Relaxed surfaces of Co2Cr3O12 (P213)

Miller indices refer to the conventional cell with roughly a = 9.8 Å. A slab's termination, or an adsorbate's site, needn't be the most stable one. Unless it was free, the lattice is the bulk crystal's, which may come from another functional.

A (100) slab (8 Co, 12 Cr and 48 O atoms), relaxed in r2SCAN with the first 34 atoms held:
68
Lattice="9.8264 0 0 0 9.8264 0 0 0 24.9139" pbc="T T F"
O 9.023 6.977 8.83
O 4.703 1.873 8.95
Cr 8.582 5.377 8.97
O 2.378 4.11 9.144
O 0.055 9.423 9.209
O 2.656 0.21 9.335
Co 8.422 8.422 9.803
O 5.01 9.179 9.767
Cr 5.377 7.589 9.963
Co 4.076 0.837 10.37
O 6.977 7.449 10.405
O 8.385 5.01 10.56
Cr 2.237 3.668 10.744
O 7.827 0.055 10.804
O 3.041 2.257 10.997
O 0.648 3.472 11.11
O 4.509 6.912 11.153
O 5.561 1.441 11.305
O 9.423 7.827 11.263
O 7.954 2.656 11.418
O 2.914 4.858 11.611
Cr 7.15 1.245 11.671
O 3.472 9.729 11.855
Co 8.989 4.076 12.045
O 2.064 7.291 12.011
Cr 0.464 7.15 12.453
O 0.097 5.561 12.649
Co 3.509 6.318 12.612
O 7.569 4.703 13.08
O 4.968 5.317 13.207
O 7.291 0.803 13.271
Cr 3.668 9.363 13.445
O 9.616 3.041 13.465
O 4.11 7.763 13.585
O 7.023 9.634 5.798
O 9.024 8.093 6.286
O 5.235 2.112 6.375
O 6.534 7.039 6.387
Cr 7.553 8.468 6.703
O 1.505 9.701 6.991
O 2.741 2.61 7.063
Co 5.834 5.795 7.348
Cr 4.4 2.719 7.542
O 4.753 4.332 7.706
Co 1.4 3.437 7.869
O 7.18 5.005 8.131
O 9.767 4.508 8.241
O 7.433 8.94 8.345
Cr 1.275 0.367 8.456
O 0.68 2.004 8.517
O 5.013 6.796 8.527
O 5.592 2.91 13.903
O 0.098 7.941 13.889
Cr 6.189 4.547 13.959
O 2.519 5.8 14.071
O 4.855 0.404 14.174
O 2.267 9.733 14.286
Co 6.314 1.477 14.548
O 9.666 0.577 14.697
Cr 9.315 2.189 14.87
Co 0.92 8.943 15.067
O 7.657 2.299 15.355
O 6.421 5.042 15.423
Cr 2.636 6.27 15.713
O 0.329 2.79 16.037
O 1.619 7.701 16.03
O 4.107 6.642 16.131
O 2.102 5.104 16.616

A (100) slab with CO added as an adsorbate (1 C, 8 Co, 12 Cr and 49 O atoms), relaxed in r2SCAN with the first 20 atoms held:
70
Lattice="9.8264 0 0 0 9.8264 0 0 0 24.9139" pbc="T T F"
O 7.023 9.634 5.798
O 9.024 8.093 6.286
O 5.235 2.112 6.375
O 6.534 7.039 6.387
Cr 7.553 8.468 6.703
O 1.505 9.701 6.991
O 2.741 2.61 7.063
Co 5.834 5.795 7.348
Cr 4.4 2.719 7.542
O 4.753 4.332 7.706
Co 1.4 3.437 7.869
O 7.18 5.005 8.131
O 9.767 4.508 8.241
O 7.433 8.94 8.345
Cr 1.275 0.367 8.456
O 0.68 2.004 8.517
O 5.013 6.796 8.527
O 9.023 6.977 8.83
O 4.703 1.873 8.95
Cr 8.582 5.377 8.97
O 2.344 4.139 9.164
O 0.049 9.415 9.242
O 2.656 0.325 9.36
Co 8.418 8.403 9.776
O 5.029 9.221 9.753
Cr 5.348 7.625 9.954
Co 4.115 0.878 10.371
O 6.938 7.406 10.359
O 8.457 4.972 10.542
Cr 2.254 3.687 10.803
O 7.784 9.817 10.844
O 3.142 2.336 11.042
O 4.428 7.002 11.129
O 0.688 3.38 11.165
O 5.604 1.503 11.29
O 9.385 7.784 11.292
O 8.046 2.595 11.372
O 2.822 4.951 11.634
Cr 7.177 1.24 11.672
O 3.591 9.772 11.899
Co 9.014 4.026 12.053
O 2.015 7.377 12.139
Cr 0.42 7.111 12.48
O 0.12 5.512 12.634
Co 3.488 6.368 12.666
O 7.541 4.647 12.962
O 4.95 5.338 13.028
O 7.257 0.895 13.31
O 9.55 3.083 13.547
Cr 3.731 9.387 13.475
O 4.132 7.79 13.613
O 5.579 2.914 13.836
Cr 6.142 4.538 13.827
O 0.033 7.856 13.946
O 2.567 5.802 14.142
O 4.905 0.386 14.251
O 2.287 9.732 14.265
O 9.655 0.516 14.554
Co 6.279 1.533 14.725
Cr 9.355 2.115 14.877
Co 0.922 8.928 15.019
O 6.354 5.03 15.298
O 7.748 2.277 15.47
Cr 2.671 6.31 15.772
O 0.486 2.592 16.016
O 1.64 7.733 16.041
O 4.136 6.712 16.191
C 5.393 2.038 16.258
O 2.152 5.148 16.693
O 4.852 2.401 17.172

A (100) slab with CO added as an adsorbate (1 C, 8 Co, 12 Cr and 49 O atoms), relaxed in r2SCAN with the first 20 atoms held:
70
Lattice="9.8264 0 0 0 9.8264 0 0 0 24.9139" pbc="T T F"
O 7.023 9.634 5.798
O 9.024 8.093 6.286
O 5.235 2.112 6.375
O 6.534 7.039 6.387
Cr 7.553 8.468 6.703
O 1.505 9.701 6.991
O 2.741 2.61 7.063
Co 5.834 5.795 7.348
Cr 4.4 2.719 7.542
O 4.753 4.332 7.706
Co 1.4 3.437 7.869
O 7.18 5.005 8.131
O 9.767 4.508 8.241
O 7.433 8.94 8.345
Cr 1.275 0.367 8.456
O 0.68 2.004 8.517
O 5.013 6.796 8.527
O 9.023 6.977 8.83
O 4.703 1.873 8.95
Cr 8.582 5.377 8.97
O 2.334 4.137 9.176
O 0.049 9.416 9.249
O 2.668 0.309 9.343
Co 8.413 8.393 9.774
O 5.047 9.216 9.757
Cr 5.35 7.617 9.965
O 6.944 7.382 10.347
Co 4.12 0.878 10.356
O 8.47 4.96 10.537
Cr 2.285 3.699 10.823
O 7.73 9.771 10.836
O 3.099 2.295 11.026
O 4.467 7.02 11.182
O 5.613 1.561 11.256
O 8.169 2.499 11.306
O 0.737 3.503 11.29
O 9.35 7.793 11.307
Cr 7.178 1.234 11.625
O 3.003 4.907 11.621
O 3.598 9.768 11.868
Co 8.95 4.022 12.071
O 1.953 7.257 12.065
Cr 0.358 7.124 12.518
O 7.28 4.388 12.703
Co 3.449 6.372 12.688
O 9.727 5.56 12.767
O 7.204 0.871 13.286
O 4.918 5.462 13.308
Cr 3.622 9.428 13.453
O 9.391 3.101 13.617
O 3.959 7.831 13.67
Cr 6.154 4.578 13.892
O 0.112 7.976 13.915
O 2.463 5.735 14.085
O 2.119 9.808 14.078
O 5.413 3.017 14.193
O 4.775 0.451 14.267
Co 6.217 1.534 14.573
O 9.55 0.572 14.72
Cr 9.185 2.178 14.976
O 6.782 5.176 15.191
Co 0.923 9.055 15.194
O 7.551 2.244 15.493
Cr 2.56 6.207 15.733
O 1.527 7.59 16.007
O 0.24 2.719 16.147
O 4.043 6.564 16.135
C 1.584 0.125 16.629
O 2.025 5.029 16.626
O 2.052 0.604 17.532

A (100) slab with H2O added as an adsorbate (8 Co, 12 Cr, 2 H and 49 O atoms), relaxed in r2SCAN with the first 20 atoms held:
71
Lattice="9.8264 0 0 0 9.8264 0 0 0 24.9139" pbc="T T F"
O 7.023 9.634 5.798
O 9.024 8.093 6.286
O 5.235 2.112 6.375
O 6.534 7.039 6.387
Cr 7.553 8.468 6.703
O 1.505 9.701 6.991
O 2.741 2.61 7.063
Co 5.834 5.795 7.348
Cr 4.4 2.719 7.542
O 4.753 4.332 7.706
Co 1.4 3.437 7.869
O 7.18 5.005 8.131
O 9.767 4.508 8.241
O 7.433 8.94 8.345
Cr 1.275 0.367 8.456
O 0.68 2.004 8.517
O 5.013 6.796 8.527
O 9.023 6.977 8.83
O 4.703 1.873 8.95
Cr 8.582 5.377 8.97
O 2.34 4.147 9.167
O 0.047 9.418 9.245
O 2.663 0.31 9.351
Co 8.414 8.395 9.772
O 5.039 9.214 9.774
Cr 5.354 7.616 9.966
O 6.949 7.384 10.346
Co 4.114 0.883 10.365
O 8.457 4.96 10.536
Cr 2.285 3.707 10.813
O 7.725 9.774 10.824
O 3.101 2.307 11.021
O 4.482 7.005 11.183
O 5.611 1.571 11.254
O 8.17 2.498 11.311
O 0.731 3.502 11.26
O 9.363 7.808 11.305
Cr 7.175 1.234 11.617
O 2.99 4.914 11.623
O 3.597 9.797 11.905
O 1.974 7.268 12.046
Co 8.959 4.024 12.059
Cr 0.382 7.123 12.501
O 7.299 4.384 12.726
O 9.747 5.559 12.739
Co 3.459 6.377 12.686
O 7.203 0.858 13.273
O 4.917 5.448 13.311
Cr 3.638 9.434 13.489
O 9.447 3.122 13.603
O 3.987 7.835 13.663
Cr 6.162 4.58 13.903
O 0.143 7.945 13.92
O 2.458 5.772 14.086
O 5.432 3.015 14.216
O 2.166 9.795 14.184
O 4.801 0.453 14.302
O 9.551 0.57 14.611
Co 6.244 1.532 14.571
Cr 9.23 2.16 14.928
O 6.778 5.193 15.2
Co 0.885 9.038 15.164
O 7.609 2.252 15.458
Cr 2.573 6.246 15.733
O 1.606 7.666 16.029
O 0.349 2.621 16.112
O 4.071 6.545 16.137
O 1.999 5.082 16.623
O 1.253 0.221 16.75
H 1.161 1.201 16.653
H 2.09 9.812 17.166

A (100) slab with H2O added as an adsorbate (8 Co, 12 Cr, 2 H and 49 O atoms), relaxed in r2SCAN with the first 20 atoms held:
71
Lattice="9.8264 0 0 0 9.8264 0 0 0 24.9139" pbc="T T F"
O 7.023 9.634 5.798
O 9.024 8.093 6.286
O 5.235 2.112 6.375
O 6.534 7.039 6.387
Cr 7.553 8.468 6.703
O 1.505 9.701 6.991
O 2.741 2.61 7.063
Co 5.834 5.795 7.348
Cr 4.4 2.719 7.542
O 4.753 4.332 7.706
Co 1.4 3.437 7.869
O 7.18 5.005 8.131
O 9.767 4.508 8.241
O 7.433 8.94 8.345
Cr 1.275 0.367 8.456
O 0.68 2.004 8.517
O 5.013 6.796 8.527
O 9.023 6.977 8.83
O 4.703 1.873 8.95
Cr 8.582 5.377 8.97
O 2.343 4.152 9.159
O 0.061 9.4 9.244
O 2.656 0.331 9.353
O 5.022 9.237 9.73
Co 8.423 8.404 9.774
Cr 5.341 7.643 9.943
Co 4.101 0.881 10.363
O 6.927 7.429 10.369
O 8.466 4.991 10.553
O 7.825 0.03 10.794
Cr 2.251 3.703 10.801
O 3.146 2.355 11.033
O 4.384 7.036 11.092
O 0.683 3.389 11.151
O 5.591 1.469 11.279
O 9.386 7.759 11.305
O 7.988 2.642 11.396
Cr 7.17 1.245 11.635
O 2.806 4.969 11.639
O 3.528 9.783 11.877
Co 9.023 4.029 12.074
O 2.012 7.382 12.237
Cr 0.412 7.118 12.521
O 0.151 5.509 12.68
Co 3.539 6.372 12.659
O 5.021 5.322 12.883
O 7.635 4.684 13.084
O 7.296 0.764 13.254
O 9.559 2.934 13.491
Cr 3.687 9.404 13.455
O 4.205 7.831 13.568
O 5.709 2.872 13.76
Cr 6.146 4.514 13.79
O 9.792 7.918 13.955
O 4.797 0.497 14.227
O 2.75 5.77 14.192
O 2.235 9.682 14.257
Co 6.346 1.419 14.606
O 9.593 0.533 14.966
Cr 9.289 2.2 14.955
Co 0.912 8.885 15.084
O 6.209 5.051 15.258
O 7.659 2.373 15.391
H 6.485 8.891 15.479
H 7.877 9.634 15.476
O 6.925 9.728 15.69
Cr 2.864 6.363 15.789
O 1.659 7.647 16.02
O 0.309 2.91 16.056
O 4.274 6.994 16.126
O 2.53 5.206 16.793

A (100) slab (8 Co, 12 Cr and 48 O atoms), relaxed in r2SCAN with the first 20 atoms held:
68
Lattice="9.8264 0 0 0 9.8264 0 0 0 24.9139" pbc="T T F"
O 7.023 9.634 5.798
O 9.024 8.093 6.286
O 5.235 2.112 6.375
O 6.534 7.039 6.387
Cr 7.553 8.468 6.703
O 1.505 9.701 6.991
O 2.741 2.61 7.063
Co 5.834 5.795 7.348
Cr 4.4 2.719 7.542
O 4.753 4.332 7.706
Co 1.4 3.437 7.869
O 7.18 5.005 8.131
O 9.767 4.508 8.241
O 7.433 8.94 8.345
Cr 1.275 0.367 8.456
O 0.68 2.004 8.517
O 5.013 6.796 8.527
O 9.023 6.977 8.83
O 4.703 1.873 8.95
Cr 8.582 5.377 8.97
O 2.332 4.141 9.178
O 0.048 9.416 9.246
O 2.662 0.318 9.353
Co 8.413 8.394 9.77
O 5.033 9.209 9.774
Cr 5.347 7.612 9.969
O 6.943 7.384 10.347
Co 4.116 0.882 10.368
O 8.467 4.957 10.533
Cr 2.276 3.702 10.824
O 7.737 9.773 10.832
O 3.124 2.321 11.035
O 4.468 6.997 11.182
O 5.613 1.548 11.271
O 8.155 2.507 11.303
O 0.724 3.458 11.261
O 9.363 7.795 11.297
Cr 7.183 1.23 11.628
O 2.934 4.932 11.642
O 3.588 9.781 11.892
Co 8.96 4.013 12.059
O 1.968 7.311 12.095
Cr 0.372 7.115 12.499
O 7.303 4.412 12.716
O 9.771 5.547 12.717
Co 3.454 6.39 12.703
O 7.245 0.867 13.284
O 4.895 5.425 13.297
Cr 3.675 9.444 13.482
O 9.42 3.128 13.612
O 4.022 7.841 13.667
Cr 6.163 4.584 13.892
O 0.048 7.922 13.94
O 2.448 5.825 14.121
O 2.219 0.018 14.22
O 5.474 3.009 14.207
O 4.845 0.465 14.253
O 9.608 0.571 14.639
Co 6.291 1.533 14.592
Cr 9.262 2.165 14.954
Co 0.915 8.997 15.029
O 6.769 5.209 15.188
O 7.629 2.225 15.506
Cr 2.582 6.305 15.76
O 1.679 7.815 16.028
O 0.343 2.686 16.109
O 4.079 6.535 16.19
O 1.932 5.195 16.656
